Relaxed structures: P212121 BeO2H2(001) on I-42d AgInSe2(101)

4 cells of BeO2H2(001) on 2 of AgInSe2(101), with [110] along [010]; the film is strained by +4.7% and −3.9% in the plane and +0.5% along its normal. The learned potential PET-MAD placed the film on the substrate, for up to three pairs of terminations. DFT then relaxed up to 6 Å on each side of the interface, with the rest of the substrate held and the rest of the film rigid, and the same atoms of each slab alone.

The interface (Ag20Be40H80In20O80Se40), relaxed in r2SCAN+rVV10:
280
Lattice="6.1283 0 0 0 13.278 0 0 0 60.48" pbc="T T F"
Se 4.744 5.175 7.692
Se 1.68 11.814 7.692
Se 1.494 2.68 8.604
Se 4.558 9.319 8.604
In 2.665 0.447 8.98
In 5.729 7.086 8.98
In 3.045 4.545 9.504
In 6.109 11.184 9.504
Se 4.777 0.036 10.354
Se 1.713 6.675 10.354
Ag 0.228 2.178 10.836
Ag 3.292 8.817 10.836
Se 4.532 3.963 11.588
Se 1.468 10.602 11.588
Ag 6.113 5.971 12.231
Ag 3.049 12.61 12.231
Se 1.532 1.38 12.988
Se 4.596 8.019 12.988
In 3.064 3.378 13.639
In 0 10.017 13.639
Se 1.565 5.392 14.319
Se 4.629 12.031 14.319
In 0 0.766 14.998
In 3.064 7.405 14.998
Se 4.596 2.764 15.649
Se 1.532 9.403 15.649
Ag 0 4.793 16.357
Ag 3.064 11.432 16.357
Se 1.5 0.167 17.037
Se 4.564 6.806 17.037
Ag 3.064 2.18 17.716
Ag 0 8.819 17.716
Se 1.532 4.209 18.425
Se 4.596 10.848 18.425
In 3.064 6.207 19.076
In 0 12.846 19.076
Se 4.629 1.581 19.755
Se 1.565 8.22 19.755
In 0 3.595 20.435
In 3.064 10.234 20.435
Se 4.596 5.593 21.085
Se 1.532 12.232 21.085
Ag 3.064 0.982 21.794
Ag 0 7.621 21.794
Se 1.5 2.995 22.473
Se 4.564 9.634 22.473
Ag 3.064 5.009 23.153
Ag 0 11.648 23.153
Se 4.596 0.398 23.861
Se 1.532 7.037 23.861
In 0 2.396 24.512
In 3.064 9.035 24.512
Se 4.629 4.41 25.192
Se 1.565 11.049 25.192
In 0 6.423 25.871
In 3.064 13.062 25.871
Se 1.532 1.782 26.522
Se 4.596 8.421 26.522
Ag 3.064 3.811 27.23
Ag 0 10.45 27.23
Se 1.5 5.824 27.91
Se 4.564 12.463 27.91
Ag 0 1.198 28.59
Ag 3.064 7.837 28.59
Se 4.607 3.239 29.3
Se 1.535 9.859 29.292
In 0.052 5.18 29.976
In 3.1 11.816 29.951
Se 1.679 0.642 30.516
Se 4.682 7.234 30.591
In 0.042 9.255 31.349
In 3.185 2.614 31.396
Se 4.748 11.386 31.928
Se 1.651 4.685 31.991
Ag 5.936 0.64 32.197
Ag 2.757 7.171 32.274
Ag 2.971 10.012 32.98
Ag 6.028 3.373 33.228
Se 4.135 1.737 33.585
Se 1.068 8.57 33.585
H 1.792 6.614 35.438
H 4.689 3.323 35.524
H 4.682 9.942 35.505
H 1.544 13.227 35.589
O 5.483 3.812 35.781
O 5.446 10.426 35.834
O 2.341 0.404 35.879
O 2.496 7.041 35.936
Be 2.022 1.699 36.586
Be 5.113 5.05 36.581
Be 2.045 8.356 36.559
Be 5.067 11.681 36.578
H 0.063 2.625 36.678
H 3.164 5.942 36.73
H 0.078 9.274 36.653
H 3.096 12.588 36.69
O 3.147 2.64 37.029
O 0.089 6.015 36.995
O 3.148 9.318 37.011
O 0.063 12.617 37.033
O 0.625 1.992 37.203
O 3.737 5.275 37.238
H 0.909 5.526 37.162
O 0.649 8.637 37.181
H 3.94 8.796 37.229
O 3.687 11.961 37.219
H 3.921 2.099 37.27
H 0.843 12.082 37.265
Be 0.096 7.33 37.949
Be 0.082 0.669 37.967
Be 3.161 3.972 37.977
Be 3.148 10.637 37.963
H 4.171 0.208 38.395
H 1.099 3.546 38.389
H 4.186 6.859 38.397
H 1.103 10.173 38.389
O 4.739 0.983 38.534
O 1.686 4.304 38.532
O 4.748 7.64 38.519
O 1.672 10.946 38.529
O 1.107 0.264 39.177
O 4.174 3.568 39.189
O 1.108 6.905 39.167
O 4.166 10.224 39.179
H 1.889 0.807 39.395
H 4.954 4.116 39.4
H 1.892 7.444 39.387
H 4.95 10.765 39.391
Be 4.407 2.055 39.721
Be 1.342 5.381 39.707
Be 4.406 8.702 39.712
Be 1.341 12.018 39.714
H 0.274 1.58 40.387
H 3.338 4.9 40.387
H 0.274 8.219 40.387
H 3.338 11.539 40.387
O 3.099 1.498 40.474
O 0.035 4.817 40.474
O 3.099 8.137 40.474
O 0.035 11.456 40.474
O 5.688 2.133 40.753
O 2.624 5.452 40.753
O 5.688 8.772 40.753
O 2.624 12.091 40.753
H 2.524 2.175 40.886
H 5.589 5.494 40.886
H 2.524 8.814 40.886
H 5.589 12.133 40.886
Be 3.113 0.188 41.484
Be 0.049 3.507 41.484
Be 3.113 6.827 41.484
Be 0.049 10.146 41.484
H 5.151 0.667 41.89
H 2.086 3.987 41.89
H 5.151 7.306 41.89
H 2.086 10.626 41.89
O 1.549 3.191 42.02
O 4.613 6.51 42.02
O 1.549 9.83 42.02
O 4.613 13.149 42.02
O 2.132 0.61 42.704
O 5.196 3.93 42.704
O 2.132 7.249 42.704
O 5.196 10.569 42.704
H 1.323 0.104 42.915
H 4.387 3.423 42.915
H 1.323 6.743 42.915
H 4.387 10.062 42.915
Be 1.889 2.14 43.24
Be 4.953 5.459 43.24
Be 1.889 8.779 43.24
Be 4.953 12.098 43.24
H 6.016 2.634 43.881
H 2.952 5.954 43.881
H 6.016 9.273 43.881
H 2.952 12.593 43.881
O 3.195 2.708 43.979
O 0.131 6.027 43.979
O 3.195 9.347 43.979
O 0.131 12.666 43.979
O 0.601 2.082 44.249
O 3.665 5.402 44.249
O 0.601 8.721 44.249
O 3.665 12.041 44.249
H 3.768 2.031 44.393
H 0.703 5.35 44.393
H 3.768 8.67 44.393
H 0.703 11.989 44.393
Be 0.113 0.707 44.978
Be 3.177 4.027 44.978
Be 0.113 7.346 44.978
Be 3.177 10.666 44.978
H 4.201 0.228 45.386
H 1.137 3.547 45.386
H 4.201 6.867 45.386
H 1.137 10.186 45.386
O 4.74 1.023 45.51
O 1.676 4.343 45.51
O 4.74 7.662 45.51
O 1.676 10.982 45.51
O 1.1 0.286 46.195
O 4.164 3.605 46.195
O 1.1 6.925 46.195
O 4.164 10.244 46.195
H 1.913 0.787 46.398
H 4.977 4.106 46.398
H 1.913 7.426 46.398
H 4.977 10.745 46.398
Be 4.404 2.074 46.732
Be 1.34 5.394 46.732
Be 4.404 8.713 46.732
Be 1.34 12.033 46.732
H 0.274 1.58 47.38
H 3.338 4.9 47.38
H 0.274 8.219 47.38
H 3.338 11.539 47.38
O 3.099 1.498 47.466
O 0.035 4.817 47.466
O 3.099 8.137 47.466
O 0.035 11.456 47.466
O 5.688 2.133 47.745
O 2.624 5.452 47.745
O 5.688 8.772 47.745
O 2.624 12.091 47.745
H 2.524 2.175 47.879
H 5.589 5.494 47.879
H 2.524 8.814 47.879
H 5.589 12.133 47.879
Be 3.108 0.183 48.47
Be 0.044 3.503 48.47
Be 3.108 6.822 48.47
Be 0.044 10.142 48.47
H 5.157 0.681 48.903
H 2.093 4 48.903
H 5.157 7.319 48.903
H 2.093 10.639 48.903
O 1.551 3.2 49.01
O 4.615 6.52 49.01
O 1.551 9.839 49.01
O 4.615 13.159 49.01
O 2.102 0.616 49.677
O 5.166 3.935 49.677
O 2.102 7.255 49.677
O 5.166 10.574 49.677
H 1.349 0.043 49.901
H 4.413 3.363 49.901
H 1.349 6.682 49.901
H 4.413 10.002 49.901
Be 1.817 2.115 50.221
Be 4.881 5.434 50.221
Be 1.817 8.754 50.221
Be 4.881 12.073 50.221
H 6.062 2.828 50.953
H 2.998 6.148 50.953
H 6.062 9.467 50.953
H 2.998 12.787 50.953
O 0.43 2.002 51.071
O 3.051 2.729 51.079
O 3.494 5.322 51.071
O 6.115 6.049 51.079
O 0.43 8.642 51.071
O 3.051 9.368 51.079
O 3.494 11.961 51.071
O 6.115 12.688 51.079
Be 5.741 0.818 51.63
Be 2.676 4.138 51.63
Be 5.741 7.457 51.63
Be 2.676 10.777 51.63
H 3.557 2.085 51.668
H 0.493 5.405 51.668
H 3.557 8.724 51.668
H 0.493 12.044 51.668
O 4.522 1.138 52.454
O 1.458 4.458 52.454
O 4.522 7.777 52.454
O 1.458 11.097 52.454
H 4.039 0.384 52.797
H 0.975 3.703 52.797
H 4.039 7.023 52.797
H 0.975 10.342 52.797
